Relaxed surfaces of Fe4Ni5Zn (Pmmm)

Miller indices refer to the conventional cell with roughly a = 2.5 Å, b = 3.6 Å, c = 12.7 Å. A slab's termination, or an adsorbate's site, needn't be the most stable one. Unless it was free, the lattice is the bulk crystal's, which may come from another functional.

A (110) slab (20 Fe, 25 Ni and 5 Zn atoms, net moment 75.5 μB), relaxed in r2SCAN:
50
Lattice="4.3173 0 0 0 12.7357 0 0 0 22.3482" pbc="T T F"
Zn 3.011 6.368 6.873
Fe 2.98 1.238 7.023
Fe 2.98 11.498 7.023
Ni 0.797 0 7.125
Fe 3.02 3.795 7.084
Fe 3.02 8.941 7.084
Ni 0.815 2.523 7.158
Ni 0.847 5.08 7.162
Ni 0.847 7.656 7.162
Ni 0.815 10.212 7.158
Ni 3.44 0 9.08
Ni 3.443 2.518 9.084
Ni 3.484 5.066 9.096
Zn 1.371 6.368 9.149
Ni 3.484 7.669 9.096
Ni 3.443 10.218 9.084
Fe 1.291 1.229 9.152
Fe 1.311 3.777 9.16
Fe 1.311 8.959 9.16
Fe 1.291 11.507 9.152
Ni 2.01 0 11.174
Fe 4.169 1.24 11.174
Ni 2.01 2.513 11.174
Fe 4.169 3.766 11.174
Ni 2.01 5.057 11.174
Zn 4.169 6.368 11.174
Ni 2.01 7.679 11.174
Fe 4.169 8.97 11.174
Ni 2.01 10.222 11.174
Fe 4.169 11.496 11.174
Fe 2.729 1.229 13.196
Fe 2.71 3.777 13.188
Zn 2.649 6.368 13.199
Fe 2.71 8.959 13.188
Fe 2.729 11.507 13.196
Ni 0.58 0 13.268
Ni 0.577 2.518 13.265
Ni 0.536 5.066 13.252
Ni 0.536 7.669 13.252
Ni 0.577 10.218 13.265
Ni 3.223 0 15.223
Ni 3.205 2.523 15.191
Ni 3.173 5.08 15.186
Ni 3.173 7.656 15.186
Ni 3.205 10.212 15.191
Fe 1.04 1.238 15.325
Fe 1 3.795 15.264
Fe 1 8.941 15.264
Fe 1.04 11.498 15.325
Zn 1.009 6.368 15.475

A (110) slab with OH added as an adsorbate (40 Fe, 1 H, 50 Ni, 1 O and 10 Zn atoms, net moment 150.8 μB), relaxed in r2SCAN with the first 60 atoms held:
102
Lattice="8.6346 0 0 0 12.7357 0 0 0 22.3482" pbc="T T F"
Zn 3.011 6.368 5.623
Zn 7.329 6.368 5.623
Fe 2.98 1.238 5.773
Fe 7.297 1.238 5.773
Fe 3.02 3.795 5.834
Fe 7.338 3.795 5.834
Fe 3.02 8.941 5.834
Fe 7.338 8.941 5.834
Fe 2.98 11.498 5.773
Fe 7.297 11.498 5.773
Ni 0.797 0 5.875
Ni 5.114 0 5.875
Ni 0.815 2.523 5.908
Ni 5.132 2.523 5.908
Ni 0.847 5.08 5.912
Ni 5.164 5.08 5.912
Ni 0.847 7.656 5.912
Ni 5.164 7.656 5.912
Ni 0.815 10.212 5.908
Ni 5.132 10.212 5.908
Ni 3.44 0 7.83
Ni 7.757 0 7.83
Ni 3.443 2.518 7.834
Ni 7.761 2.518 7.834
Ni 3.484 5.066 7.846
Ni 7.801 5.066 7.846
Ni 3.484 7.669 7.846
Ni 7.801 7.669 7.846
Ni 3.443 10.218 7.834
Ni 7.761 10.218 7.834
Fe 1.291 1.229 7.902
Fe 5.608 1.229 7.902
Fe 1.311 3.777 7.91
Fe 5.628 3.777 7.91
Zn 1.371 6.368 7.899
Zn 5.688 6.368 7.899
Fe 1.311 8.959 7.91
Fe 5.628 8.959 7.91
Fe 1.291 11.507 7.902
Fe 5.608 11.507 7.902
Ni 2.01 0 9.924
Ni 6.327 0 9.924
Fe 4.169 1.24 9.924
Fe 8.486 1.24 9.924
Ni 2.01 2.513 9.924
Ni 6.327 2.513 9.924
Fe 4.169 3.766 9.924
Fe 8.486 3.766 9.924
Ni 2.01 5.057 9.924
Ni 6.327 5.057 9.924
Zn 4.169 6.368 9.924
Zn 8.486 6.368 9.924
Ni 2.01 7.679 9.924
Ni 6.327 7.679 9.924
Fe 4.169 8.97 9.924
Fe 8.486 8.97 9.924
Ni 2.01 10.222 9.924
Ni 6.327 10.222 9.924
Fe 4.169 11.496 9.924
Fe 8.486 11.496 9.924
Fe 7.05 1.22 11.933
Fe 7.038 3.782 11.925
Zn 2.652 6.368 11.939
Zn 6.973 6.374 11.945
Fe 2.711 8.954 11.932
Fe 7.028 8.964 11.943
Fe 2.728 11.509 11.935
Fe 7.047 11.494 11.947
Ni 0.582 0.005 12.025
Fe 2.729 1.241 11.967
Ni 0.578 2.52 12.033
Ni 4.887 2.518 12.024
Fe 2.71 3.767 11.959
Ni 0.546 5.062 12.018
Ni 4.857 5.071 11.992
Ni 0.539 7.669 11.997
Ni 4.855 7.669 11.997
Ni 0.583 10.215 12.009
Ni 4.885 10.214 12.003
Ni 4.896 12.73 12.004
Ni 7.482 2.527 13.911
Ni 3.201 5.12 13.92
Ni 7.505 5.096 13.937
Ni 3.185 7.658 13.932
Ni 7.504 7.657 13.937
Ni 3.201 10.2 13.932
Ni 7.555 10.204 13.947
Fe 5.389 1.201 14.048
Ni 3.322 2.524 14.021
Fe 5.353 3.826 13.998
Fe 1.014 8.932 14.014
Fe 5.329 8.952 14.01
Ni 3.261 12.683 13.956
Ni 7.542 12.724 13.968
Fe 1.041 1.183 14.117
Fe 0.965 3.838 14.075
Fe 1.049 11.488 14.059
Fe 5.382 11.456 14.068
Zn 1.023 6.382 14.217
Zn 5.341 6.386 14.224
O 1.814 2.549 15.361
H 1.921 2.556 16.317

A (110) slab with OH added as an adsorbate (40 Fe, 1 H, 50 Ni, 1 O and 10 Zn atoms, net moment 150.8 μB), relaxed in r2SCAN with the first 60 atoms held:
102
Lattice="8.6346 0 0 0 12.7357 0 0 0 22.3482" pbc="T T F"
Zn 3.011 6.368 5.623
Zn 7.329 6.368 5.623
Fe 2.98 1.238 5.773
Fe 7.297 1.238 5.773
Fe 3.02 3.795 5.834
Fe 7.338 3.795 5.834
Fe 3.02 8.941 5.834
Fe 7.338 8.941 5.834
Fe 2.98 11.498 5.773
Fe 7.297 11.498 5.773
Ni 0.797 0 5.875
Ni 5.114 0 5.875
Ni 0.815 2.523 5.908
Ni 5.132 2.523 5.908
Ni 0.847 5.08 5.912
Ni 5.164 5.08 5.912
Ni 0.847 7.656 5.912
Ni 5.164 7.656 5.912
Ni 0.815 10.212 5.908
Ni 5.132 10.212 5.908
Ni 3.44 0 7.83
Ni 7.757 0 7.83
Ni 3.443 2.518 7.834
Ni 7.761 2.518 7.834
Ni 3.484 5.066 7.846
Ni 7.801 5.066 7.846
Ni 3.484 7.669 7.846
Ni 7.801 7.669 7.846
Ni 3.443 10.218 7.834
Ni 7.761 10.218 7.834
Fe 1.291 1.229 7.902
Fe 5.608 1.229 7.902
Fe 1.311 3.777 7.91
Fe 5.628 3.777 7.91
Zn 1.371 6.368 7.899
Zn 5.688 6.368 7.899
Fe 1.311 8.959 7.91
Fe 5.628 8.959 7.91
Fe 1.291 11.507 7.902
Fe 5.608 11.507 7.902
Ni 2.01 0 9.924
Ni 6.327 0 9.924
Fe 4.169 1.24 9.924
Fe 8.486 1.24 9.924
Ni 2.01 2.513 9.924
Ni 6.327 2.513 9.924
Fe 4.169 3.766 9.924
Fe 8.486 3.766 9.924
Ni 2.01 5.057 9.924
Ni 6.327 5.057 9.924
Zn 4.169 6.368 9.924
Zn 8.486 6.368 9.924
Ni 2.01 7.679 9.924
Ni 6.327 7.679 9.924
Fe 4.169 8.97 9.924
Fe 8.486 8.97 9.924
Ni 2.01 10.222 9.924
Ni 6.327 10.222 9.924
Fe 4.169 11.496 9.924
Fe 8.486 11.496 9.924
Fe 2.732 1.229 11.94
Fe 7.048 1.236 11.942
Fe 2.712 3.779 11.937
Fe 7.031 3.774 11.937
Zn 2.656 6.37 11.94
Zn 6.971 6.362 11.946
Fe 7.016 8.954 11.945
Fe 7.036 11.513 11.947
Ni 0.583 0.005 12.003
Ni 0.578 2.522 12.01
Ni 4.895 2.518 12.007
Ni 0.54 5.067 11.998
Ni 4.858 5.065 11.995
Ni 0.536 7.664 11.986
Ni 4.862 7.673 12.015
Fe 2.719 8.973 11.956
Ni 0.565 10.219 11.979
Fe 2.734 11.485 11.958
Ni 4.9 12.729 12.027
Ni 4.893 10.214 12.052
Ni 3.228 2.532 13.937
Ni 7.527 2.532 13.942
Ni 3.186 5.081 13.933
Ni 7.506 5.077 13.936
Ni 3.182 7.614 13.927
Ni 7.504 7.646 13.932
Ni 7.582 10.216 13.911
Ni 3.217 0.048 13.957
Ni 7.564 0.009 13.962
Fe 1.018 3.792 14.014
Fe 5.33 3.8 14.009
Fe 1.023 8.927 13.975
Ni 3.139 10.209 14.033
Fe 1.064 11.511 14.035
Fe 5.38 1.246 14.061
Fe 1.041 1.263 14.069
Fe 5.372 8.91 14.09
Fe 5.391 11.539 14.142
Zn 1.016 6.361 14.218
Zn 5.345 6.356 14.215
O 4.633 10.206 15.421
H 4.515 10.186 16.375

A (110) slab (40 Fe, 50 Ni and 10 Zn atoms, net moment 150.6 μB), relaxed in r2SCAN with the first 60 atoms held:
100
Lattice="8.6346 0 0 0 12.7357 0 0 0 22.3482" pbc="T T F"
Zn 3.011 6.368 5.623
Zn 7.329 6.368 5.623
Fe 2.98 1.238 5.773
Fe 7.297 1.238 5.773
Fe 3.02 3.795 5.834
Fe 7.338 3.795 5.834
Fe 3.02 8.941 5.834
Fe 7.338 8.941 5.834
Fe 2.98 11.498 5.773
Fe 7.297 11.498 5.773
Ni 0.797 0 5.875
Ni 5.114 0 5.875
Ni 0.815 2.523 5.908
Ni 5.132 2.523 5.908
Ni 0.847 5.08 5.912
Ni 5.164 5.08 5.912
Ni 0.847 7.656 5.912
Ni 5.164 7.656 5.912
Ni 0.815 10.212 5.908
Ni 5.132 10.212 5.908
Ni 3.44 0 7.83
Ni 7.757 0 7.83
Ni 3.443 2.518 7.834
Ni 7.761 2.518 7.834
Ni 3.484 5.066 7.846
Ni 7.801 5.066 7.846
Ni 3.484 7.669 7.846
Ni 7.801 7.669 7.846
Ni 3.443 10.218 7.834
Ni 7.761 10.218 7.834
Fe 1.291 1.229 7.902
Fe 5.608 1.229 7.902
Fe 1.311 3.777 7.91
Fe 5.628 3.777 7.91
Zn 1.371 6.368 7.899
Zn 5.688 6.368 7.899
Fe 1.311 8.959 7.91
Fe 5.628 8.959 7.91
Fe 1.291 11.507 7.902
Fe 5.608 11.507 7.902
Ni 2.01 0 9.924
Ni 6.327 0 9.924
Fe 4.169 1.24 9.924
Fe 8.486 1.24 9.924
Ni 2.01 2.513 9.924
Ni 6.327 2.513 9.924
Fe 4.169 3.766 9.924
Fe 8.486 3.766 9.924
Ni 2.01 5.057 9.924
Ni 6.327 5.057 9.924
Zn 4.169 6.368 9.924
Zn 8.486 6.368 9.924
Ni 2.01 7.679 9.924
Ni 6.327 7.679 9.924
Fe 4.169 8.97 9.924
Fe 8.486 8.97 9.924
Ni 2.01 10.222 9.924
Ni 6.327 10.222 9.924
Fe 4.169 11.496 9.924
Fe 8.486 11.496 9.924
Fe 7.051 1.225 11.942
Fe 2.716 3.771 11.944
Fe 7.033 3.78 11.935
Zn 2.657 6.365 11.949
Zn 6.976 6.372 11.95
Fe 2.716 8.956 11.935
Fe 7.032 8.963 11.943
Fe 2.733 11.513 11.943
Fe 7.05 11.5 11.949
Ni 0.583 0.002 12.014
Fe 2.732 1.236 11.951
Ni 0.575 2.518 12.009
Ni 4.904 2.519 12.018
Ni 0.544 5.066 12.001
Ni 4.861 5.069 12
Ni 0.544 7.667 12.001
Ni 4.859 7.67 11.999
Ni 0.587 10.217 12.015
Ni 4.891 10.218 12.006
Ni 4.902 12.734 12.016
Ni 7.522 2.525 13.936
Ni 3.191 5.081 13.939
Ni 7.502 5.082 13.937
Ni 3.182 7.654 13.936
Ni 7.507 7.656 13.94
Ni 3.202 10.21 13.935
Ni 7.553 10.213 13.946
Ni 7.553 -0.001 13.97
Ni 3.237 2.522 13.953
Fe 1.018 3.781 14.012
Fe 5.332 3.808 14.015
Fe 1.012 8.933 14.016
Fe 5.329 8.953 14.009
Ni 3.241 12.734 13.972
Fe 1.055 1.249 14.074
Fe 5.377 1.224 14.069
Fe 1.057 11.511 14.069
Fe 5.369 11.477 14.074
Zn 1.02 6.359 14.223
Zn 5.338 6.38 14.222

A (110) slab with O2H added as an adsorbate (40 Fe, 1 H, 50 Ni, 2 O and 10 Zn atoms, net moment 151 μB), relaxed in r2SCAN with the first 60 atoms held:
103
Lattice="8.6346 0 0 0 12.7357 0 0 0 22.3482" pbc="T T F"
Zn 3.011 6.368 5.623
Zn 7.329 6.368 5.623
Fe 2.98 1.238 5.773
Fe 7.297 1.238 5.773
Fe 3.02 3.795 5.834
Fe 7.338 3.795 5.834
Fe 3.02 8.941 5.834
Fe 7.338 8.941 5.834
Fe 2.98 11.498 5.773
Fe 7.297 11.498 5.773
Ni 0.797 0 5.875
Ni 5.114 0 5.875
Ni 0.815 2.523 5.908
Ni 5.132 2.523 5.908
Ni 0.847 5.08 5.912
Ni 5.164 5.08 5.912
Ni 0.847 7.656 5.912
Ni 5.164 7.656 5.912
Ni 0.815 10.212 5.908
Ni 5.132 10.212 5.908
Ni 3.44 0 7.83
Ni 7.757 0 7.83
Ni 3.443 2.518 7.834
Ni 7.761 2.518 7.834
Ni 3.484 5.066 7.846
Ni 7.801 5.066 7.846
Ni 3.484 7.669 7.846
Ni 7.801 7.669 7.846
Ni 3.443 10.218 7.834
Ni 7.761 10.218 7.834
Fe 1.291 1.229 7.902
Fe 5.608 1.229 7.902
Fe 1.311 3.777 7.91
Fe 5.628 3.777 7.91
Zn 1.371 6.368 7.899
Zn 5.688 6.368 7.899
Fe 1.311 8.959 7.91
Fe 5.628 8.959 7.91
Fe 1.291 11.507 7.902
Fe 5.608 11.507 7.902
Ni 2.01 0 9.924
Ni 6.327 0 9.924
Fe 4.169 1.24 9.924
Fe 8.486 1.24 9.924
Ni 2.01 2.513 9.924
Ni 6.327 2.513 9.924
Fe 4.169 3.766 9.924
Fe 8.486 3.766 9.924
Ni 2.01 5.057 9.924
Ni 6.327 5.057 9.924
Zn 4.169 6.368 9.924
Zn 8.486 6.368 9.924
Ni 2.01 7.679 9.924
Ni 6.327 7.679 9.924
Fe 4.169 8.97 9.924
Fe 8.486 8.97 9.924
Ni 2.01 10.222 9.924
Ni 6.327 10.222 9.924
Fe 4.169 11.496 9.924
Fe 8.486 11.496 9.924
Fe 2.712 3.772 11.948
Fe 7.032 3.778 11.937
Zn 2.651 6.371 11.936
Zn 6.967 6.379 11.932
Fe 2.708 8.954 11.929
Fe 7.025 8.964 11.936
Fe 2.73 11.498 11.93
Fe 7.043 11.493 11.942
Ni 4.892 0.002 12.015
Fe 2.728 1.243 11.95
Fe 7.047 1.22 11.95
Ni 0.563 2.523 12.042
Ni 4.895 2.519 12.05
Ni 0.543 5.065 12.011
Ni 4.865 5.063 12.013
Ni 0.533 7.668 11.992
Ni 4.853 7.673 11.995
Ni 0.576 10.209 12.007
Ni 4.884 10.213 11.999
Ni 0.586 12.733 12.025
Ni 3.206 5.132 13.921
Ni 7.511 5.134 13.91
Ni 3.183 7.662 13.93
Ni 7.501 7.659 13.93
Ni 3.211 10.193 13.931
Ni 7.547 10.193 13.945
Ni 3.229 12.688 13.944
Ni 3.264 2.531 13.989
Ni 7.561 2.533 13.958
Fe 1.009 8.915 14.008
Fe 5.333 8.947 14.008
Ni 7.584 12.677 13.956
Fe 5.384 1.14 14.107
Fe 1.044 1.206 14.117
Fe 0.999 3.857 14.093
Fe 5.309 3.866 14.068
Fe 1.055 11.445 14.052
Fe 5.375 11.461 14.05
Zn 1.023 6.386 14.215
Zn 5.34 6.403 14.22
O 1.792 2.55 15.17
O 6.109 2.54 15.352
H 6.265 2.551 16.301
